Relaxed surfaces of CdPo (Pnnm)

Miller indices refer to the conventional cell with roughly a = 8.2 Å, b = 7.5 Å, c = 4.7 Å. A slab's termination, or an adsorbate's site, needn't be the most stable one. Unless it was free, the lattice is the bulk crystal's, which may come from another functional.

A (010) slab (8 Cd and 8 Po atoms), relaxed in PBEsol:
16
Lattice="4.7149 0 0 0 8.1282 0 0 0 27.8383" pbc="T T F"
Po 2.357 1.538 7.89
Po 0 5.25 8.18
Cd 2.357 6.911 8.432
Cd 0 2.297 9.337
Cd 0 5.867 10.999
Po 2.357 7.273 11.956
Po 0 3.126 12.112
Cd 2.357 1.9 13.201
Cd 2.357 6.228 14.637
Po 0 5.002 15.726
Po 2.357 0.855 15.883
Cd 0 2.261 16.839
Cd 0 5.831 18.501
Cd 2.357 1.217 19.406
Po 0 2.878 19.658
Po 2.357 6.59 19.948

A (100) slab (8 Cd and 8 Po atoms), relaxed in PBEsol:
16
Lattice="4.7149 0 0 0 7.464 0 0 0 28.8727" pbc="T T F"
Po 0 5.626 7.056
Cd 2.357 6.525 8.441
Cd 0 3.326 8.654
Po 2.357 1.85 9.391
Po 2.357 5.506 11.285
Cd 2.357 0.794 12.174
Cd 0 4.465 12.594
Po 0 1.751 13.537
Po 0 5.713 15.335
Cd 0 2.999 16.279
Cd 2.357 6.67 16.699
Po 2.357 1.958 17.588
Po 2.357 5.614 19.481
Cd 0 4.138 20.219
Cd 2.357 0.939 20.432
Po 0 1.838 21.817

A (110) slab (12 Cd and 12 Po atoms), relaxed in PBEsol:
24
Lattice="4.7149 0 0 0 11.0354 0 0 0 29.4275" pbc="T T F"
Po 2.357 8.025 6.8
Cd 0 9.489 7.599
Po 0 1.185 8.322
Cd 2.357 6.387 9.086
Po 0 4.838 9.786
Cd 2.357 0.897 9.934
Po 2.357 9.039 11.096
Cd 0 7.336 11.394
Po 2.357 1.994 12.629
Cd 0 3.663 12.562
Cd 2.357 10.263 13.721
Po 0 6.119 14.081
Po 0 9.965 15.346
Cd 2.357 5.821 15.707
Po 2.357 3.054 16.798
Cd 0 1.386 16.866
Cd 0 8.747 18.034
Po 2.357 7.045 18.332
Cd 2.357 4.151 19.494
Po 0 0.211 19.641
Cd 2.357 9.697 20.342
Po 0 3.864 21.106
Cd 0 6.594 21.829
Po 2.357 8.059 22.627

A (120) slab (16 Cd and 16 Po atoms), relaxed in PBEsol with the first 10 atoms held:
32
Lattice="4.7149 0 0 0 17.8881 0 0 0 28.4952" pbc="T T F"
Po 0 5.231 12.09
Po 0 12.658 13.013
Po 2.357 1.623 13.973
Cd 2.357 16.496 13.999
Cd 0 7.256 14.136
Cd 0 3.246 14.36
Po 2.357 8.878 14.522
Cd 2.357 11.893 14.496
Po 0 15.732 15.482
Po 0 5.271 16.405
Po 2.357 16.776 6.765
Cd 2.357 14.332 8.146
Cd 0 17.826 8.056
Po 0 12.732 8.614
Po 0 2.305 9.612
Po 2.357 9.205 10.038
Cd 0 14.631 10.815
Cd 2.357 1.498 11.033
Cd 0 10.583 10.988
Po 2.357 16.311 11.13
Cd 2.357 6.931 11.705
Cd 2.357 3.571 16.79
Po 2.357 12.078 17.365
Cd 2.357 9.003 17.463
Cd 0 17.806 17.507
Cd 0 13.759 17.68
Po 2.357 1.297 18.457
Po 0 8.196 18.883
Po 0 15.657 19.881
Cd 2.357 14.058 20.35
Cd 0 10.563 20.439
Po 2.357 11.613 21.73
